Relaxed surfaces of Hf3N12Sc8Ta (P63/mmc)

Miller indices refer to the conventional cell with roughly a = 3.2 Å, c = 62.5 Å. A slab's termination, or an adsorbate's site, needn't be the most stable one. Unless it was free, the lattice is the bulk crystal's, which may come from another functional.

A (0001) slab (12 Hf, 48 N, 32 Sc and 4 Ta atoms), relaxed in r2SCAN with the first 82 atoms held:
96
Lattice="3.1617 0 0 0 5.4763 0 0 0 77.6022" pbc="T T F"
Sc 0 1.825 12.778
Sc 1.581 4.564 12.778
N 0 0 14.057
N 1.581 2.738 14.057
Sc 1.581 0.913 15.357
Sc 0 3.651 15.357
N 0 1.825 16.651
N 1.581 4.564 16.651
Ta 0 0 17.959
Ta 1.581 2.738 17.959
N 0 1.825 19.266
N 1.581 4.564 19.266
Sc 1.581 0.913 20.561
Sc 0 3.651 20.561
N 0 0 21.861
N 1.581 2.738 21.861
Sc 0 1.825 23.139
Sc 1.581 4.564 23.139
N 1.581 0.913 24.493
N 0 3.651 24.493
Hf 0 0 25.779
Hf 1.581 2.738 25.779
N 0 1.825 27.055
N 1.581 4.564 27.055
Sc 1.581 0.913 28.417
Sc 0 3.651 28.417
N 0 0 29.692
N 1.581 2.738 29.692
Sc 0 1.825 30.971
Sc 1.581 4.564 30.971
N 1.581 0.913 32.33
N 0 3.651 32.33
Hf 0 0 33.609
Hf 1.581 2.738 33.609
N 0 1.825 34.888
N 1.581 4.564 34.888
Sc 1.581 0.913 36.248
Sc 0 3.651 36.248
N 0 0 37.526
N 1.581 2.738 37.526
Sc 0 1.825 38.801
Sc 1.581 4.564 38.801
N 1.581 0.913 40.163
N 0 3.651 40.163
Hf 0 0 41.44
Hf 1.581 2.738 41.44
N 0 1.825 42.726
N 1.581 4.564 42.726
Sc 1.581 0.913 44.079
Sc 0 3.651 44.079
N 0 0 45.358
N 1.581 2.738 45.358
Sc 0 1.825 46.658
Sc 1.581 4.564 46.658
N 1.581 0.913 47.952
N 0 3.651 47.952
Ta 0 0 49.26
Ta 1.581 2.738 49.26
N 1.581 0.913 50.567
N 0 3.651 50.567
Sc 0 1.825 51.862
Sc 1.581 4.564 51.862
N 0 0 53.162
N 1.581 2.738 53.162
Sc 1.581 0.913 54.44
Sc 0 3.651 54.44
N 0 1.825 55.794
N 1.581 4.564 55.794
Hf 0 0 57.08
Hf 1.581 2.738 57.08
N 1.581 0.913 58.356
N 0 3.651 58.356
Sc 0 1.825 59.719
Sc 1.581 4.564 59.719
N 0 0 60.994
N 1.581 2.738 60.994
Sc 1.581 0.913 62.272
Sc 0 3.651 62.272
N 0 1.825 63.631
N 1.581 4.564 63.631
Hf 0 0 64.91
Hf 1.581 2.738 64.91
Sc 1.581 0.738 7.719
N 0 1.712 8.827
N 1.581 4.644 8.996
Hf 1.581 2.757 10.025
Hf 0 5.444 10.206
N 1.581 0.935 11.446
N 0 3.639 11.411
N 0 3.627 66.136
N 1.581 0.93 66.213
Sc 1.581 4.582 67.498
Sc 0 1.741 67.712
N 0 5.355 68.654
N 1.581 2.886 68.901
Sc 0 3.819 69.887

A (0001) slab (6 Hf, 24 N, 16 Sc and 2 Ta atoms), relaxed in r2SCAN with the first 40 atoms held:
48
Lattice="3.1617 0 0 -1.5809 2.7382 0 0 0 76.3078" pbc="T T F"
N 0 0 12.71
Sc 0 1.825 13.988
N 1.581 0.913 15.341
Hf 0 0 16.628
N 0 1.825 17.904
Sc 1.581 0.913 19.266
N 0 0 20.541
Sc 0 1.825 21.819
N 1.581 0.913 23.179
Hf 0 0 24.458
N 0 1.825 25.737
Sc 1.581 0.913 27.097
N 0 0 28.375
Sc 0 1.825 29.65
N 1.581 0.913 31.012
Hf 0 0 32.289
N 0 1.825 33.575
Sc 1.581 0.913 34.928
N 0 0 36.206
Sc 0 1.825 37.507
N 1.581 0.913 38.801
Ta 0 0 40.109
N 1.581 0.913 41.416
Sc 0 1.825 42.71
N 0 0 44.011
Sc 1.581 0.913 45.289
N 0 1.825 46.642
Hf 0 0 47.929
N 1.581 0.913 49.205
Sc 0 1.825 50.567
N 0 0 51.842
Sc 1.581 0.913 53.12
N 0 1.825 54.48
Hf 0 0 55.759
N 1.581 0.913 57.038
Sc 0 1.825 58.398
N 0 0 59.676
Sc 1.581 0.913 60.951
N 0 1.825 62.313
Hf 0 0 63.59
N 0 1.825 7.737
Ta 0 0 8.667
N 0 1.825 10.153
Sc 1.581 0.913 11.399
N 1.581 0.913 64.85
Sc 0 1.825 66.211
N 0 0 67.528
Sc 1.581 0.913 68.727

A (0001) slab (18 Hf, 72 N, 48 Sc and 6 Ta atoms), relaxed in r2SCAN with the first 123 atoms held:
144
Lattice="5.4763 0 0 2.7382 4.7426 0 0 0 77.6022" pbc="T T F"
Hf 0 0 12.692
Hf 2.738 1.581 12.692
Hf 5.476 3.162 12.692
N 3.651 0 13.978
N 0.913 1.581 13.978
N 3.651 3.162 13.978
Sc 1.825 0 15.331
Sc 4.564 1.581 15.331
Sc 1.825 3.162 15.331
N 0 0 16.61
N 2.738 1.581 16.61
N 5.476 3.162 16.61
Sc 3.651 0 17.91
Sc 0.913 1.581 17.91
Sc 3.651 3.162 17.91
N 1.825 0 19.204
N 4.564 1.581 19.204
N 1.825 3.162 19.204
Ta 0 0 20.512
Ta 2.738 1.581 20.512
Ta 5.476 3.162 20.512
N 1.825 0 21.819
N 4.564 1.581 21.819
N 1.825 3.162 21.819
Sc 3.651 0 23.114
Sc 0.913 1.581 23.114
Sc 3.651 3.162 23.114
N 0 0 24.414
N 2.738 1.581 24.414
N 5.476 3.162 24.414
Sc 1.825 0 25.692
Sc 4.564 1.581 25.692
Sc 1.825 3.162 25.692
N 3.651 0 27.046
N 0.913 1.581 27.046
N 3.651 3.162 27.046
Hf 0 0 28.332
Hf 2.738 1.581 28.332
Hf 5.476 3.162 28.332
N 1.825 0 29.608
N 4.564 1.581 29.608
N 1.825 3.162 29.608
Sc 3.651 0 30.971
Sc 0.913 1.581 30.971
Sc 3.651 3.162 30.971
N 0 0 32.246
N 2.738 1.581 32.246
N 5.476 3.162 32.246
Sc 1.825 0 33.524
Sc 4.564 1.581 33.524
Sc 1.825 3.162 33.524
N 3.651 0 34.883
N 0.913 1.581 34.883
N 3.651 3.162 34.883
Hf 0 0 36.162
Hf 2.738 1.581 36.162
Hf 5.476 3.162 36.162
N 1.825 0 37.442
N 4.564 1.581 37.442
N 1.825 3.162 37.442
Sc 3.651 0 38.801
Sc 0.913 1.581 38.801
Sc 3.651 3.162 38.801
N 0 0 40.079
N 2.738 1.581 40.079
N 5.476 3.162 40.079
Sc 1.825 0 41.354
Sc 4.564 1.581 41.354
Sc 1.825 3.162 41.354
N 3.651 0 42.717
N 0.913 1.581 42.717
N 3.651 3.162 42.717
Hf 0 0 43.993
Hf 2.738 1.581 43.993
Hf 5.476 3.162 43.993
N 1.825 0 45.279
N 4.564 1.581 45.279
N 1.825 3.162 45.279
Sc 3.651 0 46.633
Sc 0.913 1.581 46.633
Sc 3.651 3.162 46.633
N 0 0 47.911
N 2.738 1.581 47.911
N 5.476 3.162 47.911
Sc 1.825 0 49.211
Sc 4.564 1.581 49.211
Sc 1.825 3.162 49.211
N 3.651 0 50.505
N 0.913 1.581 50.505
N 3.651 3.162 50.505
Ta 0 0 51.813
Ta 2.738 1.581 51.813
Ta 5.476 3.162 51.813
N 3.651 0 53.12
N 0.913 1.581 53.12
N 3.651 3.162 53.12
Sc 1.825 0 54.415
Sc 4.564 1.581 54.415
Sc 1.825 3.162 54.415
N 0 0 55.715
N 2.738 1.581 55.715
N 5.476 3.162 55.715
Sc 3.651 0 56.993
Sc 0.913 1.581 56.993
Sc 3.651 3.162 56.993
N 1.825 0 58.347
N 4.564 1.581 58.347
N 1.825 3.162 58.347
Hf 0 0 59.633
Hf 2.738 1.581 59.633
Hf 5.476 3.162 59.633
N 3.651 0 60.909
N 0.913 1.581 60.909
N 3.651 3.162 60.909
Sc 1.825 0 62.272
Sc 4.564 1.581 62.272
Sc 1.825 3.162 62.272
N 0 0 63.547
N 2.738 1.581 63.547
N 5.476 3.162 63.547
Sc 3.651 0 64.825
Sc 0.913 1.581 64.825
Sc 3.651 3.162 64.825
Sc 1.825 0 7.693
Sc 1.825 3.162 7.693
N 2.589 1.581 8.757
N 5.551 3.291 8.757
N 2.813 4.614 8.757
Sc 3.67 0.032 10.085
Sc 6.352 1.581 10.085
Sc 3.67 3.129 10.085
N 1.825 0 11.411
N 4.564 1.581 11.397
N 1.825 3.162 11.411
N 1.825 0 66.199
N 4.564 1.581 66.159
N 1.825 3.162 66.199
Hf 2.691 1.581 67.505
Hf 5.5 3.203 67.505
Hf 2.762 4.702 67.505
N 3.719 0.119 68.655
N 6.252 1.581 68.655
N 3.719 3.043 68.655
Sc 4.564 1.581 69.801
